Relaxed point defects in Ta2C (P-3m1)

Each is one defect in a periodic cell, named by the atoms that it adds and removes. Nearby atoms may have rearranged, and its site needn't be the most stable one. Unless it was free, the lattice is the bulk crystal's, which may come from another functional.

Al in place of one Ta atom (AlC18Ta35), relaxed in r2SCAN:
54
Lattice="-9.3309 0 0 4.6654 -8.0808 0 0 0 9.8852" pbc="T T T"
C -1.559 -8.079 0.002
C 1.559 -8.079 0.002
C 0 -5.39 0.005
C -7.773 -2.692 0.005
C -4.665 -2.698 0.002
C -1.558 -2.692 0.005
Ta -1.585 -6.282 1.246
Ta 1.585 -6.282 1.246
Ta -6.209 -3.619 1.246
Ta -3.122 -3.619 1.246
Ta -7.793 -0.874 1.246
Ta -4.665 -0.898 1.249
Ta -1.538 -0.874 1.246
Al -4.665 -6.285 1.338
Ta 0 -3.591 1.251
Ta -3.108 -7.184 3.684
Ta 0 -7.181 3.688
Ta 3.108 -7.184 3.684
Ta -4.665 -4.487 3.684
Ta -1.558 -4.491 3.687
Ta 1.558 -4.491 3.687
Ta -6.222 -1.797 3.688
Ta -3.109 -1.797 3.688
Ta 0 -1.793 3.687
C -4.665 -8.077 4.943
C -1.558 -8.079 4.936
C 1.558 -8.079 4.936
C -6.217 -5.389 4.943
C -3.114 -5.389 4.943
C 0 -5.39 4.941
C -7.774 -2.692 4.941
C -4.665 -2.697 4.936
C -1.557 -2.692 4.941
Ta -4.665 -6.285 6.194
Ta -1.559 -6.285 6.193
Ta 1.559 -6.285 6.193
Ta -6.218 -3.595 6.193
Ta -3.112 -3.595 6.193
Ta 0 -3.591 6.19
Ta -7.778 -0.894 6.193
Ta -4.665 -0.898 6.188
Ta -1.553 -0.894 6.193
Ta -3.128 -7.173 8.647
Ta 0 -7.18 8.639
Ta 3.128 -7.173 8.647
Ta -4.665 -4.51 8.647
Ta -1.548 -4.485 8.622
Ta 1.548 -4.485 8.622
Ta -6.223 -1.797 8.639
Ta -3.108 -1.797 8.639
Ta 0 -1.805 8.622
C -3.098 -5.38 9.881
C 3.098 -5.38 9.881
C 0 -0.014 9.881
